Relaxed structures: Li2PbGeSe4

In Li2PbGeSe4, every Pb atom was replaced by Ca, Sr or Sn. Each began in the structure of Li2PbGeSe4, and the atoms and the lattice relaxed within its symmetry.

Li2PbGeSe4 (I-42m), relaxed in PBEsol (GPAW):
{"group": "I-42m", "cell": {"a": 6.871, "c": 7.87}, "sites": [["Ge", "2b", 0, 0, 0.5], ["Li", "4d", 0, 0.5, 0.25], ["Pb", "2a", 0, 0, 0], ["Se", "8i", 0.2008, 0.2008, 0.3296]]}

Li2PbGeSe4 (I-42m), relaxed in AM05 (VASP):
{"group": "I-42m", "cell": {"a": 6.88, "c": 7.949}, "sites": [["Ge", "2b", 0, 0, 0.5], ["Li", "4d", 0, 0.5, 0.25], ["Pb", "2a", 0, 0, 0], ["Se", "8i", 0.2003, 0.2003, 0.3302]]}

Li2PbGeSe4 (I-42m), relaxed in mBEEF (VASP) (doubtful: it relaxed to a cell whose proportions differ from the given one's by over 8%):
{"group": "I-42m", "cell": {"a": 6.715, "c": 8.627}, "sites": [["Ge", "2b", 0, 0, 0.5], ["Li", "4d", 0, 0.5, 0.25], ["Pb", "2a", 0, 0, 0], ["Se", "8i", 0.203, 0.203, 0.3437]]}

Li2CaGeSe4 (I-42m), relaxed in AM05 (VASP):
{"group": "I-42m", "cell": {"a": 6.904, "c": 7.648}, "sites": [["Ca", "2a", 0, 0, 0], ["Ge", "2b", 0, 0, 0.5], ["Li", "4d", 0, 0.5, 0.25], ["Se", "8i", 0.1987, 0.1987, 0.3228]]}

Li2CaGeSe4 (I-42m), relaxed in r2SCAN (GPAW):
{"group": "I-42m", "cell": {"a": 6.893, "c": 7.8}, "sites": [["Ca", "2a", 0, 0, 0], ["Ge", "2b", 0, 0, 0.5], ["Li", "4d", 0, 0.5, 0.25], ["Se", "8i", 0.1985, 0.1985, 0.3282]]}

Li2CaGeSe4 (I-42m), relaxed in mBEEF (VASP) (doubtful: it relaxed to a cell whose proportions differ from the given one's by over 8%):
{"group": "I-42m", "cell": {"a": 6.756, "c": 8.178}, "sites": [["Ca", "2a", 0, 0, 0], ["Ge", "2b", 0, 0, 0.5], ["Li", "4d", 0, 0.5, 0.25], ["Se", "8i", 0.2018, 0.2018, 0.3365]]}

Li2CaGeSe4 (I-42m), relaxed in HSE06 (VASP):
{"group": "I-42m", "cell": {"a": 6.859, "c": 7.823}, "sites": [["Ca", "2a", 0, 0, 0], ["Ge", "2b", 0, 0, 0.5], ["Li", "4d", 0, 0.5, 0.25], ["Se", "8i", 0.1987, 0.1987, 0.3283]]}

Li2SrGeSe4 (I-42m), relaxed in AM05 (VASP):
{"group": "I-42m", "cell": {"a": 6.918, "c": 8.027}, "sites": [["Ge", "2b", 0, 0, 0.5], ["Li", "4d", 0, 0.5, 0.25], ["Se", "8i", 0.1985, 0.1985, 0.3308], ["Sr", "2a", 0, 0, 0]]}

Li2SrGeSe4 (I-42m), relaxed in r2SCAN (GPAW):
{"group": "I-42m", "cell": {"a": 6.93, "c": 8.115}, "sites": [["Ge", "2b", 0, 0, 0.5], ["Li", "4d", 0, 0.5, 0.25], ["Se", "8i", 0.1974, 0.1974, 0.3341], ["Sr", "2a", 0, 0, 0]]}

Li2SrGeSe4 (I-42m), relaxed in mBEEF (VASP):
{"group": "I-42m", "cell": {"a": 6.835, "c": 8.393}, "sites": [["Ge", "2b", 0, 0, 0.5], ["Li", "4d", 0, 0.5, 0.25], ["Se", "8i", 0.1981, 0.1981, 0.3377], ["Sr", "2a", 0, 0, 0]]}

Li2SnGeSe4 (I-42m), unstable to distortion according to a learned potential, relaxed in AM05 (VASP):
{"group": "I-42m", "cell": {"a": 6.872, "c": 7.773}, "sites": [["Ge", "2b", 0, 0, 0.5], ["Li", "4d", 0, 0.5, 0.25], ["Se", "8i", 0.2014, 0.2014, 0.3276], ["Sn", "2a", 0, 0, 0]]}

Li2SnGeSe4 (I-42m), unstable to distortion according to a learned potential, relaxed in r2SCAN (GPAW):
{"group": "I-42m", "cell": {"a": 6.859, "c": 7.985}, "sites": [["Ge", "2b", 0, 0, 0.5], ["Li", "4d", 0, 0.5, 0.25], ["Se", "8i", 0.2009, 0.2009, 0.3336], ["Sn", "2a", 0, 0, 0]]}

Li2SnGeSe4 (I-42m), unstable to distortion according to a learned potential, relaxed in mBEEF (VASP) (doubtful: it relaxed to a cell whose proportions differ from the given one's by over 8%):
{"group": "I-42m", "cell": {"a": 6.67, "c": 8.586}, "sites": [["Ge", "2b", 0, 0, 0.5], ["Li", "4d", 0, 0.5, 0.25], ["Se", "8i", 0.2065, 0.2065, 0.3457], ["Sn", "2a", 0, 0, 0]]}

Li2SnGeSe4 (I-42m), unstable to distortion according to a learned potential, relaxed in HSE06 (VASP):
{"group": "I-42m", "cell": {"a": 6.828, "c": 7.973}, "sites": [["Ge", "2b", 0, 0, 0.5], ["Li", "4d", 0, 0.5, 0.25], ["Se", "8i", 0.2009, 0.2009, 0.333], ["Sn", "2a", 0, 0, 0]]}

Li2CaGeSe4 (I-42m), held on the lattice of Li2PbGeSe4, relaxed in PBEsol (GPAW):
{"group": "I-42m", "cell": {"a": 6.871, "c": 7.87}, "sites": [["Ca", "2a", 0, 0, 0], ["Ge", "2b", 0, 0, 0.5], ["Li", "4d", 0, 0.5, 0.25], ["Se", "8i", 0.1998, 0.1998, 0.3274]]}

Li2CaGeSe4 (I-42m), held on the lattice of Li2PbGeSe4, relaxed in AM05 (VASP):
{"group": "I-42m", "cell": {"a": 6.88, "c": 7.949}, "sites": [["Ca", "2a", 0, 0, 0], ["Ge", "2b", 0, 0, 0.5], ["Li", "4d", 0, 0.5, 0.25], ["Se", "8i", 0.1996, 0.1996, 0.3285]]}

Li2CaGeSe4 (I-42m), held on the lattice of Li2PbGeSe4, relaxed in r2SCAN (GPAW):
{"group": "I-42m", "cell": {"a": 6.881, "c": 8.117}, "sites": [["Ca", "2a", 0, 0, 0], ["Ge", "2b", 0, 0, 0.5], ["Li", "4d", 0, 0.5, 0.25], ["Se", "8i", 0.1994, 0.1994, 0.3341]]}

Li2CaGeSe4 (I-42m), held on the lattice of Li2PbGeSe4, relaxed in mBEEF (VASP) (doubtful: it relaxed to a cell whose proportions differ from the given one's by over 8%):
{"group": "I-42m", "cell": {"a": 6.714, "c": 8.633}, "sites": [["Ca", "2a", 0, 0, 0], ["Ge", "2b", 0, 0, 0.5], ["Li", "4d", 0, 0.5, 0.25], ["Se", "8i", 0.2042, 0.2042, 0.3447]]}

Li2CaGeSe4 (I-42m), held on the lattice of Li2PbGeSe4, relaxed in HSE06 (VASP):
{"group": "I-42m", "cell": {"a": 6.844, "c": 8.135}, "sites": [["Ca", "2a", 0, 0, 0], ["Ge", "2b", 0, 0, 0.5], ["Li", "4d", 0, 0.5, 0.25], ["Se", "8i", 0.1996, 0.1996, 0.3341]]}
